Relaxed point defects in Sc4Ti3O12 (P-1)

Each is one defect in a periodic cell, named by the atoms that it adds and removes. Nearby atoms may have rearranged, and its site needn't be the most stable one. Unless it was free, the lattice is the bulk crystal's, which may come from another functional.

One interstitial N atom (NO72Sc24Ti18, charge -3), loosely relaxed in r2SCAN:
115
Lattice="-6.7782 5.9592 0.0041 2.0635 2.3212 -11.6603 -10.8442 -5.9591 0.0344" pbc="T T T"
O -4.491 3.278 -11.298
O -10.192 3.474 -11.322
O -2.302 4.372 -11.265
O -9.262 -2.819 -11.234
O -7.382 -1.157 -11.206
O -8.192 4.912 -11.16
Sc -0.371 3.826 -10.988
Sc -12.149 4.088 -11.018
Sc -6.34 4.087 -10.996
O -11.958 1.823 -10.71
Ti -4.827 7.105 -10.698
Ti -10.251 1.162 -10.643
Ti -4.444 1.306 -10.636
O -6.38 1.626 -10.511
O -0.668 1.702 -10.478
N -13.976 0.551 -10.264
O -10.105 -0.532 -9.772
O -4.27 -0.441 -9.783
O -5.324 5.451 -9.724
Sc -8.327 -1.737 -9.47
Sc -9.234 4.25 -9.539
Sc -3.402 4.492 -9.505
O -9.117 2.028 -9.34
O -3.304 2.044 -9.266
O -6.21 -2.33 -9.115
O -15.203 2.186 -8.993
O -7.133 3.671 -9.019
O -1.191 3.722 -8.984
Ti -13.211 1.666 -8.839
Ti -1.384 1.839 -8.722
Ti -7.26 1.806 -8.627
O -7.597 -0.173 -8.238
O -11.442 1.331 -8.185
O -8.543 5.788 -8.211
O -5.569 1.339 -8.073
Sc -5.317 -0.731 -7.98
O -13.446 -0.183 -7.968
O 0.223 1.351 -7.959
Sc -11.182 -0.689 -7.881
Sc -6.249 5.283 -7.917
O -10.319 4.041 -7.712
O -4.452 4.08 -7.672
O -9.409 -1.823 -7.604
Sc -9.097 -3.727 -6.923
O -7.936 2.087 -6.861
Sc -10.071 2.198 -6.924
Sc -4.12 2.23 -6.948
O -13.775 2.129 -6.823
O -2.067 2.138 -6.819
Ti -9.209 5.247 -6.475
Ti -8.301 -0.677 -6.445
O -6.313 -1.276 -6.262
Ti -14.195 -0.703 -6.326
O -4.075 0.162 -6.306
O -12.144 -1.313 -6.154
O -9.951 0.216 -6.247
O -7.22 4.647 -6.23
O -4.988 6.155 -6.247
O -8.418 -2.291 -5.375
O -5.677 2.151 -5.364
O -9.318 3.61 -5.412
O -3.469 3.624 -5.363
O -10.643 -3.786 -5.276
Ti -6.449 -2.943 -5.263
O -11.544 2.157 -5.346
Ti -7.315 3.021 -5.196
Ti -1.468 3.021 -5.221
O -7.712 0.228 -4.767
O -1.859 0.215 -4.828
Sc -11.489 0.136 -4.655
Sc -5.597 0.132 -4.731
O -13.585 0.221 -4.731
Sc -6.531 6.111 -4.719
O -5.262 -1.7 -3.976
O -6.161 4.241 -3.987
O -11.159 -1.7 -3.896
Sc -9.412 -2.902 -3.683
Sc -10.314 3.068 -3.709
Sc -4.407 3.04 -3.645
O -7.086 -3.438 -3.452
O -10.062 1.019 -3.472
O -4.216 0.978 -3.487
O -15.96 0.976 -3.445
O -7.939 2.495 -3.428
O -2.159 2.515 -3.425
Ti -2.434 0.53 -3.015
Ti -8.312 0.553 -2.982
Ti -14.215 0.559 -2.919
O -8.516 -1.329 -2.584
O -9.335 4.575 -2.627
O -14.362 -1.311 -2.494
O -0.613 0.376 -2.473
O -12.311 0.327 -2.375
O -6.474 0.263 -2.369
Sc -6.323 -1.875 -2.174
Sc -7.192 4.141 -2.188
Sc -12.225 -1.877 -2.112
O -10.421 -3.116 -1.853
O -11.313 2.856 -1.852
O -5.418 2.75 -1.811
O -3.186 0.618 -1.17
O -14.927 1.057 -1.166
Ti -10.088 -4.806 -1.077
O -9.16 0.796 -1.093
Ti -11.077 1.164 -1.095
Ti -5.159 1.018 -1.035
O -5.918 5.156 -0.849
Sc -9.196 -1.678 -0.599
Sc -3.223 -1.62 -0.58
O -13.084 -2.584 -0.414
O -7.238 -2.326 -0.43
Sc -15.053 -1.94 -0.44
O -11.106 -0.929 -0.449
O -5.176 -0.921 -0.423
O -8.004 3.658 -0.407

One interstitial N atom (NO72Sc24Ti18, charge -1), loosely relaxed in r2SCAN:
115
Lattice="-6.7782 5.9592 0.0041 2.0635 2.3212 -11.6603 -10.8442 -5.9591 0.0344" pbc="T T T"
O -9.405 -2.688 -11.243
O -7.397 -1.162 -11.208
O -10.311 3.293 -11.194
O -4.437 3.281 -11.226
O -2.408 4.741 -11.204
O -8.277 4.781 -11.184
Sc -12.193 4.1 -11.06
Sc -6.339 4.023 -11.016
Sc -0.455 3.999 -11.038
Ti -5.349 7.163 -10.688
Ti -10.307 1.179 -10.589
Ti -4.437 1.243 -10.625
O -12.219 1.59 -10.6
O -0.47 1.612 -10.555
O -6.338 1.611 -10.531
O -10.077 -0.517 -9.781
O -4.206 -0.444 -9.793
O -5.152 5.478 -9.801
Sc -8.303 -1.787 -9.508
Sc -9.226 4.198 -9.501
Sc -3.355 4.208 -9.498
O -14.933 1.997 -9.408
O -9.044 2.021 -9.337
O -3.212 2.043 -9.284
O -6.124 -2.259 -9.143
O -1.193 3.693 -9.053
O -7.055 3.676 -9.037
Ti -13.054 1.77 -8.817
Ti -7.232 1.79 -8.621
Ti -1.326 1.798 -8.612
O -7.57 -0.184 -8.269
O -13.485 -0.089 -8.202
O -11.294 1.313 -8.245
O -8.465 5.796 -8.229
O -5.5 1.355 -8.104
O 0.41 1.374 -8.119
Sc -5.272 -0.7 -7.966
Sc -11.106 -0.721 -7.928
Sc -6.168 5.257 -7.944
O -9.355 -1.922 -7.658
O -10.273 4.044 -7.681
O -4.361 4.071 -7.68
N -13.582 2.486 -7.065
O -7.894 2.087 -6.866
O -1.947 2.128 -6.87
Sc -10.01 2.185 -6.892
Sc -4.067 2.205 -6.92
Sc -9.004 -3.774 -6.834
Ti -8.243 -0.699 -6.479
Ti -9.167 5.229 -6.463
Ti -14.145 -0.661 -6.397
O -9.908 0.17 -6.286
O -4 0.188 -6.297
O -7.209 4.639 -6.257
O -5.039 6.043 -6.278
O -12.161 -1.254 -6.24
O -6.267 -1.114 -6.229
O -13.87 1.464 -6.117
O -8.349 -2.268 -5.357
O -5.655 2.176 -5.373
O -9.282 3.614 -5.387
O -3.393 3.573 -5.418
O -10.596 -3.78 -5.315
O -11.484 2.164 -5.321
Ti -6.356 -2.832 -5.225
Ti -7.301 3.036 -5.181
Ti -12.245 -2.871 -5.145
O -1.815 0.207 -4.787
O -7.703 0.274 -4.763
Sc -11.477 0.143 -4.696
Sc -5.585 0.183 -4.703
Sc -6.496 6.097 -4.733
O -13.561 -0.116 -4.525
O -5.259 -1.691 -3.965
O -6.185 4.24 -3.971
O -11.125 -1.704 -3.947
Sc -9.343 -2.924 -3.675
Sc -10.281 3.039 -3.681
Sc -4.381 3.078 -3.693
O -15.917 0.971 -3.497
O -10.049 0.979 -3.501
O -4.151 1.028 -3.537
O -7.05 -3.487 -3.384
O -7.982 2.519 -3.395
O -2.074 2.528 -3.426
Ti -8.313 0.549 -3.018
Ti -2.429 0.548 -3.023
Ti -14.185 0.559 -2.935
O -8.463 -1.336 -2.583
O -9.389 4.629 -2.588
O -14.379 -1.381 -2.457
O -6.43 0.307 -2.363
O -0.583 0.331 -2.374
O -12.308 0.31 -2.272
Sc -6.304 -1.872 -2.153
Sc -7.214 4.107 -2.151
Sc -12.197 -1.862 -2.103
O -10.395 -3.129 -1.852
O -5.456 2.788 -1.856
O -11.3 2.814 -1.833
O -9.19 0.725 -1.078
O -3.307 0.747 -1.122
O -15.058 0.799 -1.078
Ti -10.174 -4.813 -1.01
Ti -11.092 1.118 -0.978
Ti -5.212 1.109 -1.022
Sc -15.085 -1.765 -0.586
Sc -9.197 -1.659 -0.608
Sc -3.322 -1.697 -0.615
O -8.15 3.521 -0.454
O -6.119 5.02 -0.485
O -13.101 -2.473 -0.401
O -7.244 -2.389 -0.437
O -11.1 -0.949 -0.376
O -5.211 -0.93 -0.417

One interstitial N atom (NO72Sc24Ti18, charge +1), loosely relaxed in r2SCAN:
115
Lattice="-6.7782 5.9592 0.0041 2.0635 2.3212 -11.6603 -10.8442 -5.9591 0.0344" pbc="T T T"
O -9.424 -2.697 -11.209
O -7.391 -1.216 -11.225
O -4.473 3.241 -11.22
O -10.327 3.273 -11.186
O -8.299 4.759 -11.176
O -2.434 4.756 -11.219
Sc -0.478 4.02 -11.056
Sc -12.221 4.031 -11.016
Sc -6.332 4.085 -10.986
Ti -4.397 1.2 -10.677
Ti -10.339 1.195 -10.6
O -6.411 1.557 -10.581
O -0.491 1.583 -10.552
Ti -5.377 7.169 -10.623
O -12.227 1.573 -10.521
O -10.115 -0.484 -9.783
O -4.269 -0.474 -9.78
O -5.158 5.458 -9.789
Sc -8.338 -1.803 -9.538
Sc -9.242 4.183 -9.462
Sc -3.36 4.171 -9.52
O -14.976 1.979 -9.286
O -3.21 1.987 -9.332
O -9.115 2.031 -9.203
O -6.172 -2.316 -9.059
O -1.194 3.649 -9.079
O -7.075 3.634 -9.026
Ti -7.184 1.686 -8.89
Ti -13.116 1.767 -8.627
Ti -1.374 1.78 -8.633
O -7.554 -0.183 -8.399
O -13.436 -0.21 -8.248
O -8.496 5.762 -8.212
O -11.386 1.332 -8.1
O 0.354 1.301 -8.14
O -5.536 1.407 -8.119
Sc -11.156 -0.727 -7.958
Sc -5.317 -0.704 -7.947
Sc -6.173 5.211 -7.946
O -9.381 -1.984 -7.741
O -4.381 4.058 -7.683
O -10.285 4.04 -7.642
Sc -9.076 -3.825 -6.918
O -13.754 1.989 -6.858
O -2.015 2.122 -6.875
Sc -10.001 2.166 -6.899
Sc -4.12 2.231 -6.879
Ti -8.295 -0.889 -6.533
Ti -14.113 -0.673 -6.456
O -7.809 1.913 -6.505
Ti -9.181 5.241 -6.46
O -6.272 -1.478 -6.292
O -9.89 0.114 -6.335
O -4.067 0.184 -6.315
O -4.946 6.108 -6.281
O -12.149 -1.27 -6.239
O -7.183 4.689 -6.228
N -7.255 0.723 -6.114
O -8.368 -2.457 -5.393
O -11.486 2.143 -5.365
O -9.238 3.62 -5.392
O -3.378 3.676 -5.395
O -10.636 -3.784 -5.348
O -5.586 2.292 -5.246
Ti -13.175 2.957 -5.177
Ti -1.431 3.075 -5.197
Ti -7.221 3.199 -5.017
Sc -5.547 0.142 -4.804
O -7.717 0.196 -4.83
O -1.83 0.223 -4.786
O -13.523 0.279 -4.752
Sc -11.409 0.131 -4.746
Sc -6.489 6.152 -4.743
O -5.288 -1.724 -3.988
O -11.161 -1.71 -3.95
O -6.158 4.337 -3.888
Sc -9.388 -2.909 -3.688
Sc -10.294 3.066 -3.701
Sc -4.341 3.056 -3.666
O -15.915 1.001 -3.503
O -10.013 1.007 -3.542
O -4.177 0.971 -3.532
O -7.068 -3.442 -3.352
O -7.932 2.51 -3.361
O -2.113 2.521 -3.426
Ti -2.448 0.545 -3.02
Ti -14.179 0.575 -2.989
Ti -8.36 0.614 -2.807
O -14.321 -1.317 -2.551
O -8.498 -1.297 -2.617
O -9.373 4.616 -2.583
O -12.313 0.334 -2.29
O -6.466 0.32 -2.311
O -0.59 0.343 -2.337
Sc -6.306 -1.845 -2.16
Sc -12.188 -1.842 -2.113
Sc -7.204 4.141 -2.087
O -5.419 2.826 -1.856
O -10.403 -3.138 -1.845
O -11.301 2.814 -1.839
O -15.059 0.731 -1.08
O -9.158 0.795 -1.097
O -3.324 0.75 -1.119
Ti -10.184 -4.853 -0.998
Ti -11.143 1.136 -0.959
Ti -5.216 1.145 -1.021
Sc -9.227 -1.773 -0.66
Sc -15.067 -1.683 -0.589
Sc -3.323 -1.712 -0.615
O -7.252 -2.424 -0.451
O -13.113 -2.425 -0.413
O -5.209 -0.952 -0.417
O -11.071 -0.918 -0.373
O -8.155 3.529 -0.422
O -6.13 5.023 -0.421

One interstitial N atom (NO72Sc24Ti18, charge +3), loosely relaxed in r2SCAN:
115
Lattice="-6.7782 5.9592 0.0041 2.0635 2.3212 -11.6603 -10.8442 -5.9591 0.0344" pbc="T T T"
O -9.435 -2.695 -11.2
O -7.4 -1.209 -11.19
O -4.491 3.201 -11.205
O -10.337 3.256 -11.184
O -2.461 4.736 -11.221
O -8.312 4.773 -11.199
Sc -0.496 4 -11.06
Sc -6.349 4.094 -11.053
Sc -12.232 4.031 -11.004
Ti -4.374 1.202 -10.702
Ti -10.41 1.154 -10.648
O -0.52 1.598 -10.568
Ti -5.375 7.182 -10.626
O -12.278 1.561 -10.501
O -6.38 1.471 -10.443
O -10.126 -0.485 -9.761
O -5.164 5.464 -9.802
O -4.281 -0.442 -9.73
Sc -8.352 -1.781 -9.499
Sc -9.279 4.223 -9.506
Sc -3.399 4.19 -9.515
O -14.985 2.005 -9.275
O -9.176 2.027 -9.218
O -3.335 2.002 -9.175
O -7.112 3.631 -9.079
O -1.212 3.652 -9.086
O -6.178 -2.31 -9.026
Ti -7.394 1.741 -8.946
Ti -1.315 1.775 -8.685
Ti -13.152 1.751 -8.618
O -8.513 5.785 -8.251
O -13.472 -0.201 -8.217
O -7.578 -0.151 -8.234
O 0.385 1.311 -8.171
O -11.413 1.313 -8.081
Sc -6.169 5.209 -7.951
Sc -5.295 -0.789 -7.932
Sc -11.156 -0.742 -7.928
O -5.723 1.501 -7.79
O -9.356 -1.925 -7.651
O -4.398 4.061 -7.669
O -10.287 4.031 -7.65
Sc -3.871 2.237 -6.994
Sc -9.084 -3.792 -6.883
Sc -10.079 2.142 -6.889
O -1.867 2.124 -6.88
O -13.763 2.023 -6.829
O -7.642 2.045 -6.767
N -6.437 1.355 -6.58
Ti -9.18 5.26 -6.505
Ti -8.258 -0.78 -6.434
Ti -14.136 -0.682 -6.434
O -4.048 0.208 -6.351
O -9.862 0.167 -6.276
O -4.956 6.112 -6.283
O -6.271 -1.41 -6.248
O -12.151 -1.263 -6.205
O -7.23 4.727 -6.246
O -5.767 2.18 -5.627
O -8.368 -2.391 -5.371
O -9.249 3.566 -5.421
O -3.394 3.579 -5.42
O -10.602 -3.806 -5.308
O -11.51 2.129 -5.344
Ti -6.414 -2.992 -5.172
Ti -12.23 -2.884 -5.142
Ti -7.393 3.216 -5.041
O -1.841 0.197 -4.796
Sc -5.578 0.05 -4.739
Sc -11.449 0.124 -4.665
O -7.68 0.134 -4.718
O -13.567 0.212 -4.725
Sc -6.488 6.125 -4.724
O -5.277 -1.753 -3.966
O -6.138 4.197 -4.01
O -11.137 -1.732 -3.933
Sc -9.37 -2.943 -3.66
Sc -10.289 3.019 -3.66
O -4.183 1.036 -3.643
Sc -4.255 3.085 -3.614
O -15.913 0.959 -3.477
O -10.009 0.982 -3.506
O -7.068 -3.466 -3.368
O -7.976 2.532 -3.372
O -2.098 2.519 -3.405
Ti -8.3 0.5 -2.976
Ti -2.459 0.534 -3.048
Ti -14.174 0.565 -2.959
O -8.477 -1.365 -2.565
O -9.399 4.621 -2.607
O -14.318 -1.336 -2.505
O -0.579 0.301 -2.387
O -12.283 0.304 -2.334
O -6.433 0.302 -2.323
Sc -12.17 -1.861 -2.094
Sc -6.303 -1.885 -2.134
Sc -7.194 4.117 -2.114
O -5.426 2.829 -1.866
O -10.404 -3.15 -1.825
O -11.306 2.799 -1.839
O -3.349 0.769 -1.166
O -15.064 0.744 -1.062
Ti -10.189 -4.849 -0.989
O -9.195 0.685 -1.041
Ti -11.094 1.099 -0.97
Ti -5.229 1.146 -1.016
Sc -15.105 -1.701 -0.562
Sc -9.228 -1.737 -0.635
Sc -3.32 -1.719 -0.65
O -13.142 -2.431 -0.389
O -7.241 -2.404 -0.406
O -11.108 -0.957 -0.364
O -5.186 -0.944 -0.403
O -8.157 3.541 -0.446
O -6.147 5.025 -0.417

One interstitial N atom (NO72Sc24Ti18, charge -2, atomic moments summing to 0.8 μB), loosely relaxed in r2SCAN:
115
Lattice="-6.7782 5.9592 0.0041 2.0635 2.3212 -11.6603 -10.8442 -5.9591 0.0344" pbc="T T T"
O -9.281 -2.805 -11.255
O -4.496 3.26 -11.305
O -10.226 3.419 -11.271
O -2.319 4.368 -11.284
O -7.39 -1.161 -11.212
O -8.213 4.874 -11.192
Sc -0.379 3.826 -10.992
Sc -12.164 4.095 -11.015
Sc -6.317 4.109 -11.004
O -12.067 1.786 -10.735
Ti -4.889 7.167 -10.737
Ti -10.293 1.192 -10.635
Ti -4.471 1.297 -10.64
O -6.392 1.613 -10.51
O -0.62 1.68 -10.47
N -13.948 0.594 -10.212
O -10.115 -0.509 -9.774
O -4.259 -0.43 -9.786
O -5.202 5.477 -9.731
Sc -8.339 -1.71 -9.469
Sc -9.233 4.243 -9.534
Sc -3.35 4.321 -9.487
O -9.111 2.03 -9.327
O -3.295 2.087 -9.278
O -6.206 -2.308 -9.101
O -15.226 2.212 -9.011
O -7.102 3.695 -9.042
O -1.198 3.714 -8.998
Ti -13.206 1.722 -8.753
Ti -1.371 1.806 -8.709
Ti -7.254 1.813 -8.631
O -7.596 -0.159 -8.231
O -11.436 1.35 -8.2
O -8.551 5.8 -8.231
O -5.551 1.347 -8.088
Sc -5.307 -0.717 -7.972
O -13.459 -0.204 -7.998
O 0.232 1.338 -7.955
Sc -11.19 -0.682 -7.892
Sc -6.203 5.274 -7.926
O -10.31 4.05 -7.709
O -4.448 4.063 -7.66
O -9.417 -1.814 -7.605
Sc -9.097 -3.72 -6.928
O -7.917 2.111 -6.868
Sc -10.051 2.206 -6.927
Sc -4.115 2.217 -6.929
O -13.774 2.125 -6.836
O -2.057 2.136 -6.826
Ti -9.198 5.251 -6.478
Ti -8.302 -0.677 -6.448
O -6.312 -1.273 -6.261
Ti -14.187 -0.707 -6.335
O -9.95 0.226 -6.257
O -4.07 0.161 -6.296
O -12.147 -1.305 -6.164
O -7.212 4.661 -6.244
O -4.973 6.157 -6.248
O -8.411 -2.297 -5.382
O -11.545 2.159 -5.359
O -5.671 2.15 -5.351
O -9.31 3.614 -5.411
O -3.455 3.62 -5.359
O -10.638 -3.785 -5.279
Ti -6.438 -2.931 -5.248
Ti -7.31 3.035 -5.198
Ti -1.461 3.027 -5.218
O -7.716 0.231 -4.771
O -1.852 0.214 -4.82
Sc -11.486 0.139 -4.668
Sc -5.603 0.131 -4.725
O -13.586 0.219 -4.726
Sc -6.52 6.114 -4.727
O -5.271 -1.711 -3.98
O -6.163 4.245 -3.988
O -11.17 -1.7 -3.903
Sc -9.411 -2.902 -3.689
Sc -4.412 3.032 -3.655
Sc -10.312 3.064 -3.708
O -7.091 -3.439 -3.457
O -10.063 1.016 -3.484
O -4.221 0.968 -3.463
O -15.974 0.977 -3.414
O -7.939 2.497 -3.427
O -2.155 2.506 -3.417
Ti -8.323 0.55 -2.993
Ti -2.426 0.531 -3.017
Ti -14.202 0.557 -2.92
O -8.523 -1.33 -2.587
O -9.337 4.567 -2.621
O -14.375 -1.322 -2.484
O -12.319 0.33 -2.354
O -6.477 0.251 -2.377
O -0.608 0.35 -2.447
Sc -6.333 -1.886 -2.175
Sc -7.195 4.131 -2.193
Sc -12.228 -1.866 -2.112
O -10.432 -3.106 -1.853
O -11.324 2.844 -1.853
O -5.436 2.748 -1.823
O -3.19 0.604 -1.163
O -14.925 1.072 -1.172
Ti -10.072 -4.787 -1.106
O -9.165 0.789 -1.086
Ti -5.16 0.992 -1.071
Ti -11.075 1.174 -1.049
O -5.912 5.146 -0.765
Sc -9.21 -1.666 -0.6
Sc -3.238 -1.617 -0.589
Sc -15.054 -2 -0.49
O -13.091 -2.576 -0.41
O -7.248 -2.322 -0.424
O -11.123 -0.93 -0.425
O -5.179 -0.926 -0.427
O -8.011 3.675 -0.394

One interstitial N atom (NO72Sc24Ti18, atomic moments summing to 0.7 μB), loosely relaxed in r2SCAN:
115
Lattice="-6.7782 5.9592 0.0041 2.0635 2.3212 -11.6603 -10.8442 -5.9591 0.0344" pbc="T T T"
O -9.4 -2.696 -11.222
O -7.395 -1.166 -11.209
O -10.312 3.276 -11.207
O -4.441 3.282 -11.216
O -2.408 4.741 -11.208
O -8.283 4.78 -11.187
Sc -12.19 4.102 -11.066
Sc -6.344 4.025 -11.015
Sc -0.454 4.001 -11.037
Ti -5.359 7.161 -10.677
Ti -10.268 1.181 -10.632
Ti -4.452 1.238 -10.619
O -12.211 1.56 -10.613
O -6.35 1.605 -10.534
O -0.476 1.614 -10.549
O -10.085 -0.499 -9.777
O -4.21 -0.452 -9.794
O -5.152 5.485 -9.792
Sc -8.308 -1.78 -9.507
Sc -9.232 4.194 -9.504
Sc -3.361 4.211 -9.504
O -14.93 2.012 -9.346
O -9.058 2.008 -9.332
O -3.219 2.04 -9.276
O -6.118 -2.282 -9.146
O -1.194 3.694 -9.051
O -7.062 3.673 -9.038
Ti -13.055 1.74 -8.914
Ti -7.234 1.789 -8.623
Ti -1.36 1.804 -8.627
O -7.569 -0.192 -8.256
O -13.484 -0.097 -8.224
O -11.348 1.339 -8.182
O -8.471 5.793 -8.231
O -5.501 1.348 -8.119
O 0.391 1.367 -8.128
Sc -5.27 -0.708 -7.964
Sc -11.117 -0.704 -7.93
Sc -6.182 5.254 -7.946
O -9.345 -1.93 -7.656
O -10.275 4.043 -7.679
O -4.369 4.074 -7.677
N -13.448 2.425 -7.018
O -7.892 2.084 -6.865
O -1.953 2.127 -6.872
Sc -10.007 2.187 -6.888
Sc -4.076 2.199 -6.927
Sc -9.152 -3.777 -6.81
Ti -8.239 -0.684 -6.471
Ti -9.169 5.233 -6.465
Ti -14.151 -0.678 -6.42
O -9.908 0.168 -6.281
O -4.004 0.189 -6.301
O -7.204 4.648 -6.252
O -5.024 6.068 -6.276
O -12.167 -1.25 -6.247
O -6.264 -1.125 -6.219
O -13.858 1.493 -6.161
O -8.326 -2.305 -5.391
O -5.655 2.178 -5.376
O -9.282 3.612 -5.389
O -3.394 3.577 -5.424
O -10.61 -3.786 -5.326
O -11.5 2.174 -5.303
Ti -12.269 -2.864 -5.153
Ti -7.302 3.044 -5.184
Ti -6.339 -2.799 -5.139
O -1.819 0.204 -4.783
O -7.706 0.26 -4.756
Sc -11.468 0.14 -4.685
Sc -5.582 0.194 -4.709
Sc -6.502 6.092 -4.71
O -13.553 -0.084 -4.556
O -11.118 -1.711 -3.96
O -6.184 4.237 -3.968
O -5.247 -1.673 -3.946
Sc -9.336 -2.916 -3.672
Sc -10.258 3.043 -3.67
Sc -4.388 3.072 -3.699
O -15.899 0.988 -3.522
O -10.048 0.985 -3.491
O -4.148 1.025 -3.539
O -7.045 -3.469 -3.366
O -7.982 2.521 -3.397
O -2.075 2.528 -3.436
Ti -2.43 0.547 -3.023
Ti -8.308 0.555 -3.006
Ti -14.179 0.552 -2.944
O -8.46 -1.334 -2.582
O -9.378 4.63 -2.579
O -14.374 -1.377 -2.484
O -6.431 0.317 -2.355
O -0.565 0.328 -2.381
O -12.306 0.311 -2.286
Sc -12.191 -1.869 -2.121
Sc -6.297 -1.853 -2.132
Sc -7.21 4.107 -2.143
O -10.388 -3.135 -1.856
O -5.451 2.792 -1.859
O -11.299 2.824 -1.832
O -9.183 0.734 -1.079
O -3.307 0.741 -1.118
O -15.058 0.786 -1.082
Ti -10.171 -4.818 -1.001
Ti -11.082 1.131 -0.993
Ti -5.21 1.109 -1.011
Sc -15.086 -1.778 -0.617
Sc -9.191 -1.669 -0.614
Sc -3.324 -1.685 -0.609
O -6.113 5.017 -0.461
O -13.094 -2.477 -0.418
O -7.243 -2.387 -0.431
O -11.09 -0.953 -0.398
O -5.216 -0.924 -0.408
O -8.148 3.536 -0.436

One interstitial N atom (NO72Sc24Ti18, charge +2, atomic moments summing to 0.8 μB), loosely relaxed in r2SCAN:
115
Lattice="-6.7782 5.9592 0.0041 2.0635 2.3212 -11.6603 -10.8442 -5.9591 0.0344" pbc="T T T"
O -9.43 -2.706 -11.229
O -7.388 -1.223 -11.237
O -4.472 3.239 -11.234
O -10.341 3.262 -11.194
O -8.305 4.753 -11.161
O -2.435 4.753 -11.214
Sc -12.221 4.035 -11.013
Sc -0.481 4.012 -11.048
Sc -6.325 4.093 -10.967
Ti -4.394 1.19 -10.687
Ti -10.343 1.172 -10.613
O -6.389 1.548 -10.589
Ti -5.387 7.153 -10.614
O -12.226 1.564 -10.509
O -0.5 1.587 -10.539
O -10.136 -0.499 -9.781
O -4.255 -0.49 -9.783
O -5.163 5.444 -9.768
Sc -8.359 -1.83 -9.59
Sc -9.242 4.172 -9.454
Sc -3.37 4.164 -9.517
O -14.969 1.969 -9.299
O -3.226 1.965 -9.321
O -9.117 2.012 -9.248
O -6.169 -2.313 -9.054
O -1.225 3.637 -9.075
O -7.069 3.608 -9.033
Ti -7.191 1.683 -8.907
Ti -13.137 1.781 -8.629
Ti -1.375 1.761 -8.626
O -7.595 -0.227 -8.419
O -13.451 -0.203 -8.217
O -8.482 5.725 -8.168
O -11.408 1.324 -8.086
O -5.556 1.334 -8.097
O 0.359 1.28 -8.14
Sc -11.22 -0.731 -7.973
Sc -5.288 -0.727 -7.94
Sc -6.183 5.182 -7.915
O -9.428 -2.031 -7.793
O -4.381 4.028 -7.678
O -10.293 4.018 -7.622
Sc -9.101 -3.858 -6.888
O -13.763 2.106 -6.857
O -1.99 2.112 -6.877
Sc -10.055 2.16 -6.898
Sc -4.103 2.187 -6.907
O -7.793 2.018 -6.787
Ti -8.35 -0.952 -6.694
Ti -14.118 -0.727 -6.443
Ti -9.144 5.187 -6.419
O -9.887 0.08 -6.339
O -4.036 0.149 -6.276
O -4.943 6.086 -6.277
O -12.143 -1.283 -6.231
O -6.352 -1.29 -6.217
N -7.572 0.846 -6.216
O -7.17 4.62 -6.188
O -8.411 -2.357 -5.415
O -11.518 2.15 -5.352
O -9.204 3.528 -5.361
O -3.356 3.635 -5.399
O -10.618 -3.817 -5.334
O -5.54 2.272 -5.311
Ti -6.396 -2.927 -5.181
Ti -1.415 3.056 -5.193
O -7.528 0.934 -4.885
Ti -7.213 3.105 -4.94
O -13.539 0.239 -4.761
O -1.823 0.185 -4.767
Sc -11.424 0.121 -4.729
Sc -5.462 0.17 -4.721
Sc -6.486 6.109 -4.725
O -11.149 -1.721 -3.955
O -5.255 -1.712 -3.987
O -6.161 4.276 -3.876
Sc -9.379 -2.909 -3.691
Sc -10.268 3.047 -3.663
Sc -4.316 3.057 -3.671
O -9.944 0.971 -3.604
O -15.908 0.99 -3.495
O -4.147 0.999 -3.5
O -7.079 -3.418 -3.418
O -2.088 2.514 -3.423
O -7.986 2.581 -3.188
Ti -2.417 0.534 -2.985
Ti -14.171 0.556 -3.006
Ti -8.362 0.645 -2.722
O -14.313 -1.318 -2.557
O -8.482 -1.282 -2.62
O -9.405 4.642 -2.552
O -6.445 0.315 -2.393
O -0.566 0.334 -2.354
O -12.29 0.34 -2.331
Sc -6.308 -1.842 -2.168
Sc -12.175 -1.851 -2.119
Sc -7.191 4.15 -2.05
O -10.388 -3.141 -1.855
O -5.403 2.826 -1.85
O -11.303 2.794 -1.835
O -15.043 0.727 -1.082
O -9.165 0.791 -1.067
O -3.314 0.762 -1.105
Ti -10.161 -4.856 -1.006
Ti -5.2 1.155 -1.02
Ti -11.17 1.124 -0.936
Sc -9.219 -1.78 -0.667
Sc -15.062 -1.685 -0.581
Sc -3.334 -1.719 -0.596
O -7.246 -2.437 -0.46
O -13.109 -2.426 -0.417
O -11.068 -0.917 -0.396
O -5.217 -0.944 -0.441
O -8.157 3.541 -0.393
O -6.118 5.025 -0.404
